Relaxed crystal structures

YSc4O (Cmcm), relaxed in r2SCAN:
{"group": "Cmcm", "cell": {"a": 5.043, "b": 15.611, "c": 6.402}, "sites": [["Y", "4c", 0, 0.2071, 0.25], ["Sc", "4c", 0, 0.803, 0.25], ["Sc", "4c", 0, 0.9956, 0.25], ["Sc", "8f", 0, 0.4032, 0.003], ["O", "4c", 0, 0.5017, 0.25]]}

YSc7O8 (Fm-3m), relaxed in r2SCAN:
{"group": "Fm-3m", "cell": {"a": 8.985}, "sites": [["Y", "4a", 0, 0, 0], ["Sc", "4b", 0.5, 0.5, 0.5], ["Sc", "24d", 0, 0.25, 0.25], ["O", "8c", 0.25, 0.25, 0.25], ["O", "24e", 0.2605, 0, 0]]}

Sc8O7 (Fm-3m), relaxed in r2SCAN:
{"group": "Fm-3m", "cell": {"a": 8.907}, "sites": [["O", "4b", 0.5, 0.5, 0.5], ["O", "24d", 0, 0.25, 0.25], ["Sc", "8c", 0.25, 0.25, 0.25], ["Sc", "24e", 0.2514, 0, 0]]}

YSc7O7 (F-43m), relaxed in r2SCAN:
{"group": "F-43m", "cell": {"a": 9.014}, "sites": [["Y", "4c", 0.25, 0.25, 0.25], ["Sc", "4d", 0.75, 0.75, 0.75], ["Sc", "24f", 0.2524, 0, 0], ["O", "4b", 0.5, 0.5, 0.5], ["O", "24g", 0.9885, 0.25, 0.25]]}

Y8O7 (Fm-3m), relaxed in r2SCAN:
{"group": "Fm-3m", "cell": {"a": 9.652}, "sites": [["Y", "8c", 0.25, 0.25, 0.25], ["Y", "24e", 0.2544, 0, 0], ["O", "4b", 0.5, 0.5, 0.5], ["O", "24d", 0, 0.25, 0.25]]}

Sc8O7 (P4332), relaxed in r2SCAN:
{"group": "P4_332", "cell": {"a": 8.915}, "sites": [["Sc", "8c", 0.3753, 0.3753, 0.3753], ["Sc", "24e", 0.1263, 0.3721, 0.1243], ["O", "4a", 0.125, 0.125, 0.125], ["O", "12d", 0.125, 0.6209, 0.6291], ["O", "12d", 0.125, 0.3782, 0.8718]]}

Sc8O7 (R-3m), relaxed in r2SCAN:
{"group": "R-3m", "cell": {"a": 3.154, "c": 62.023}, "sites": [["Sc", "6c", 0, 0, 0.0612], ["Sc", "6c", 0, 0, 0.1885], ["Sc", "6c", 0, 0, 0.3122], ["Sc", "6c", 0, 0, 0.4371], ["O", "3a", 0, 0, 0], ["O", "6c", 0, 0, 0.1225], ["O", "6c", 0, 0, 0.2507], ["O", "6c", 0, 0, 0.3745]]}

Sc8O7 (P-3m1), relaxed in r2SCAN:
{"group": "P-3m1", "cell": {"a": 3.162, "c": 20.561}, "sites": [["Sc", "2d", "1/3", "2/3", 0.0631], ["Sc", "2c", 0, 0, 0.1843], ["Sc", "2d", "1/3", "2/3", 0.688], ["Sc", "2d", "1/3", "2/3", 0.4363], ["O", "1a", 0, 0, 0], ["O", "2d", "1/3", "2/3", 0.876], ["O", "2d", "1/3", "2/3", 0.2486], ["O", "2c", 0, 0, 0.3684]]}
